Relaxed structures: Fm-3m LaBi(100) on P213 RuGe(100)

1 cell of LaBi(100) on 1 of RuGe(100), with [01-1] along [010]; the film is strained by +3.3% and +3.3% in the plane and −0.8% along its normal. The learned potential PET-MAD placed the film on the substrate, for up to three pairs of terminations. DFT then relaxed up to 6 Å on each side of the interface, with the rest of the substrate held and the rest of the film rigid, and the same atoms of each slab alone.

The interface (4 Bi, 20 Ge, 4 La and 20 Ru atoms), relaxed in r2SCAN+rVV10:
48
Lattice="4.8428 0 0 0 4.8428 0 0 0 48" pbc="T T F"
Ge 0.853 3.149 6.555
Ru 1.576 0.739 6.654
Ge 3.991 0.745 7.28
Ru 3.17 3.103 7.539
Ge 1.654 1.68 8.945
Ru 0.627 4.194 8.859
Ge 3.212 4.062 9.807
Ru 4.229 1.804 9.967
Ru 1.807 0.633 11.198
Ge 0.792 3.213 11.382
Ge 4.051 0.792 12.22
Ru 3.042 3.042 12.391
Ru 0.621 4.222 13.633
Ge 1.629 1.629 13.803
Ge 3.213 4.051 14.641
Ru 4.222 1.8 14.812
Ru 1.8 0.621 16.054
Ge 0.792 3.213 16.225
Ge 4.051 0.792 17.062
Ru 3.042 3.042 17.233
Ru 0.621 4.222 18.475
Ge 1.629 1.629 18.646
Ge 3.213 4.051 19.484
Ru 4.222 1.8 19.655
Ru 1.8 0.621 20.897
Ge 0.792 3.213 21.068
Ge 4.051 0.792 21.905
Ru 3.042 3.042 22.076
Ru 0.621 4.222 23.318
Ge 1.629 1.629 23.489
Ge 3.21 4.059 24.337
Ru 4.223 1.792 24.483
Ru 1.803 0.636 25.726
Ge 0.769 3.214 25.9
Ge 4.061 0.789 26.784
Ru 3.037 3.071 26.825
Ru 0.732 4.204 28.146
Ge 1.588 1.699 28.463
Ge 3.208 4.191 29.124
Ru 4.047 1.821 29.194
La 0.908 3.429 31.395
Bi 3.384 1.03 31.73
La 3.379 1.016 34.9
Bi 0.956 3.445 34.861
Bi 3.383 1.022 38.128
La 0.972 3.448 38.206
La 3.388 1.033 41.308
Bi 0.965 3.446 41.463

The strained slab of Fm-3m LaBi(100) alone (4 Bi and 4 La atoms), relaxed in r2SCAN+rVV10:
8
Lattice="4.8428 0 0 0 4.8428 0 0 0 23.04" pbc="T T F"
Bi 3.408 1.002 6.546
La 0.988 3.423 6.713
La 3.412 0.998 9.853
Bi 0.991 3.419 9.923
Bi 3.412 0.987 13.142
La 1.001 3.413 13.22
La 3.417 0.998 16.322
Bi 0.994 3.411 16.477
